Relaxed structures: P42/mnm MgH2(100) on Fm-3m GeTe(100)

4 cells of MgH2(100) on 3 of GeTe(100), with [001] along [001]; the film is strained by −0.2% and −0.5% in the plane and +0.5% along its normal. The learned potential PET-MAD placed the film on the substrate, for up to three pairs of terminations. DFT then relaxed up to 6 Å on each side of the interface, with the rest of the substrate held and the rest of the film rigid, and the same atoms of each slab alone.

The interface (24 Ge, 72 H, 36 Mg and 24 Te atoms), relaxed in r2SCAN+rVV10:
156
Lattice="4.2036 4.2036 0 -8.4071 4.2036 0 0 0 56" pbc="T T F"
Te -4.203 4.084 6.671
Te 0.001 4.084 6.671
Te -4.203 8.287 6.671
Ge -2.101 2.268 6.843
Ge 2.103 2.268 6.843
Ge -2.101 6.472 6.843
Ge -0.004 0.091 9.505
Ge -4.208 4.295 9.505
Ge -0.004 4.295 9.505
Te -2.101 2.001 9.625
Te -6.305 6.205 9.625
Te -2.101 6.205 9.625
Te 0 0 12.647
Ge -2.102 2.102 12.647
Ge 2.102 2.102 12.647
Te -4.204 4.204 12.647
Te 0 4.204 12.647
Ge -2.102 6.305 12.647
Ge 0 0 15.62
Te -2.102 2.102 15.62
Te 2.102 2.102 15.62
Ge -4.204 4.204 15.62
Ge 0 4.204 15.62
Te -2.102 6.305 15.62
Te 0 0 18.592
Ge -2.102 2.102 18.592
Ge 2.102 2.102 18.592
Te -4.204 4.204 18.592
Te 0 4.204 18.592
Ge -2.102 6.305 18.592
Ge 0 0 21.564
Te -2.102 2.102 21.564
Te 2.102 2.102 21.564
Ge -4.204 4.204 21.564
Ge 0 4.204 21.564
Te -2.102 6.305 21.564
Te -4.247 4.195 24.537
Te -0.028 4.185 24.537
Ge -2.17 6.045 24.494
Ge -6.354 6.166 24.46
Ge -2.268 1.959 24.639
Te -0.016 0.021 24.687
Te -1.993 6.257 27.268
Ge -3.934 8.124 27.43
Te -2.01 2.16 27.615
Te -6.182 6.317 27.576
Ge -3.774 4.294 27.854
Ge 0.824 4.235 28.554
H -3.109 4.622 29.528
H -4.953 2.738 29.795
H 0.071 1.875 29.917
H 1.932 4.09 29.864
Mg -1.306 5.27 30.337
Mg 3.869 4.37 30.416
Mg 1.804 2.087 30.516
Mg -3.365 3.04 30.625
H -6.887 4.488 31.147
H -4.808 6.735 31.056
H -1.633 3.538 31.24
H 0.44 5.538 31.371
H -2.243 6.119 31.815
H -4.275 4.081 31.915
H -1.155 0.879 31.975
H 1.032 2.97 32.023
Mg -6.004 3.632 32.63
Mg -0.729 2.606 32.706
Mg -3.92 5.783 32.678
Mg 1.345 4.706 32.794
H -5.636 5.379 33.482
H -3.516 7.474 33.499
H -2.444 2.232 33.559
H -0.355 4.277 33.601
H 0.168 1.671 34.131
H -5.091 2.727 34.08
H -2.996 4.851 34.107
H 2.281 3.784 34.158
Mg 1.856 2.087 34.95
Mg -3.401 3.152 34.952
Mg 3.968 4.191 34.96
Mg -1.302 5.244 34.957
H -1.719 3.564 35.818
H -6.974 4.615 35.818
H 0.383 5.666 35.818
H -4.872 6.717 35.818
H -1.191 0.933 36.343
H 0.911 3.035 36.343
H -4.343 4.086 36.343
H -2.242 6.188 36.343
Mg -0.769 2.618 37.201
Mg -6.023 3.669 37.201
Mg 1.333 4.719 37.201
Mg -3.922 5.77 37.201
H -2.45 2.2 38.056
H -0.348 4.302 38.056
H -5.603 5.353 38.056
H -3.501 7.454 38.056
H 0.181 1.669 38.582
H -5.073 2.72 38.582
H 2.283 3.771 38.582
H -2.972 4.822 38.582
Mg 1.859 2.091 39.444
Mg -3.395 3.142 39.444
Mg 3.961 4.192 39.444
Mg -1.294 5.243 39.444
H -1.719 3.564 40.306
H -6.974 4.615 40.306
H 0.383 5.666 40.306
H -4.872 6.717 40.306
H -1.191 0.933 40.831
H 0.911 3.035 40.831
H -4.343 4.086 40.831
H -2.242 6.188 40.831
Mg -0.769 2.618 41.69
Mg -6.023 3.669 41.69
Mg 1.333 4.719 41.69
Mg -3.922 5.77 41.69
H -2.45 2.2 42.545
H -0.348 4.302 42.545
H -5.603 5.353 42.545
H -3.501 7.454 42.545
H 0.181 1.669 43.07
H -5.073 2.72 43.07
H 2.283 3.771 43.07
H -2.972 4.822 43.07
Mg 1.859 2.091 43.933
Mg -3.395 3.142 43.933
Mg 3.961 4.192 43.933
Mg -1.294 5.243 43.933
H -1.708 3.556 44.767
H -6.963 4.607 44.767
H 0.393 5.658 44.767
H -4.861 6.708 44.767
H -1.195 0.94 45.3
H 0.907 3.041 45.3
H -4.348 4.092 45.3
H -2.246 6.194 45.3
Mg -0.768 2.616 46.165
Mg -6.023 3.667 46.165
Mg 1.333 4.717 46.165
Mg -3.921 5.768 46.165
H -2.497 2.241 46.965
H -0.395 4.343 46.965
H -5.65 5.394 46.965
H -3.548 7.496 46.965
H 0.098 1.748 47.627
H -5.156 2.799 47.627
H 2.2 3.85 47.627
H -3.055 4.901 47.627
Mg 1.934 2.017 48.44
Mg -3.321 3.067 48.44
Mg 4.036 4.118 48.44
Mg -1.219 5.169 48.44
H -1.868 3.716 49.403
H -7.122 4.767 49.403
H 0.234 5.818 49.403
H -5.02 6.869 49.403

The strained slab of P42/mnm MgH2(100) alone (72 H and 36 Mg atoms), relaxed in r2SCAN+rVV10:
108
Lattice="4.2036 4.2036 0 -8.4071 4.2036 0 0 0 33.6" pbc="T T F"
H 0.288 1.53 6.841
H -4.958 2.574 6.836
H 2.394 3.628 6.837
H -2.856 4.676 6.836
Mg 1.758 2.163 7.804
Mg -3.494 3.212 7.804
Mg 3.859 4.264 7.804
Mg -1.392 5.313 7.804
H -1.677 3.494 8.621
H -6.933 4.546 8.619
H 0.425 5.595 8.62
H -4.832 6.649 8.621
H -1.19 0.904 9.256
H 0.912 3.006 9.256
H -4.342 4.057 9.254
H -2.24 6.159 9.254
Mg -0.805 2.621 10.077
Mg -6.06 3.672 10.075
Mg 1.296 4.723 10.077
Mg -3.958 5.774 10.075
H -2.482 2.196 10.931
H -0.38 4.298 10.931
H -5.635 5.349 10.929
H -3.533 7.451 10.929
H 0.146 1.67 11.46
H -5.109 2.721 11.459
H 2.248 3.771 11.46
H -3.007 4.822 11.459
Mg 1.825 2.092 12.316
Mg -3.43 3.143 12.316
Mg 3.926 4.194 12.316
Mg -1.329 5.245 12.316
H -1.749 3.564 13.173
H -7.004 4.615 13.173
H 0.353 5.666 13.173
H -4.902 6.716 13.173
H -1.221 0.933 13.698
H 0.881 3.035 13.698
H -4.373 4.086 13.698
H -2.272 6.187 13.698
Mg -0.799 2.617 14.556
Mg -6.053 3.668 14.556
Mg 1.303 4.719 14.556
Mg -3.952 5.77 14.556
H -2.48 2.2 15.411
H -0.378 4.301 15.411
H -5.633 5.352 15.411
H -3.531 7.454 15.411
H 0.151 1.669 15.937
H -5.103 2.72 15.937
H 2.253 3.771 15.937
H -3.002 4.822 15.937
Mg 1.829 2.09 16.799
Mg -3.425 3.141 16.799
Mg 3.931 4.192 16.799
Mg -1.323 5.243 16.799
H -1.749 3.564 17.661
H -7.004 4.615 17.661
H 0.353 5.666 17.661
H -4.902 6.716 17.661
H -1.221 0.933 18.186
H 0.881 3.035 18.186
H -4.373 4.086 18.186
H -2.272 6.187 18.186
Mg -0.799 2.617 19.044
Mg -6.053 3.668 19.044
Mg 1.303 4.719 19.044
Mg -3.952 5.77 19.044
H -2.48 2.2 19.9
H -0.378 4.301 19.9
H -5.633 5.352 19.9
H -3.531 7.454 19.9
H 0.151 1.669 20.425
H -5.103 2.72 20.425
H 2.253 3.771 20.425
H -3.002 4.822 20.425
Mg 1.829 2.09 21.288
Mg -3.425 3.141 21.288
Mg 3.931 4.192 21.288
Mg -1.323 5.243 21.288
H -1.738 3.556 22.122
H -6.993 4.606 22.122
H 0.363 5.657 22.122
H -4.891 6.708 22.122
H -1.225 0.94 22.655
H 0.877 3.041 22.655
H -4.378 4.092 22.655
H -2.276 6.194 22.655
Mg -0.799 2.615 23.52
Mg -6.053 3.666 23.52
Mg 1.303 4.717 23.52
Mg -3.951 5.768 23.52
H -2.527 2.241 24.321
H -0.425 4.343 24.321
H -5.68 5.394 24.321
H -3.578 7.496 24.321
H 0.068 1.748 24.982
H -5.186 2.799 24.982
H 2.17 3.85 24.982
H -3.085 4.901 24.982
Mg 1.904 2.016 25.795
Mg -3.351 3.067 25.795
Mg 4.006 4.118 25.795
Mg -1.249 5.169 25.795
H -1.897 3.716 26.758
H -7.152 4.766 26.758
H 0.204 5.817 26.758
H -5.05 6.868 26.758
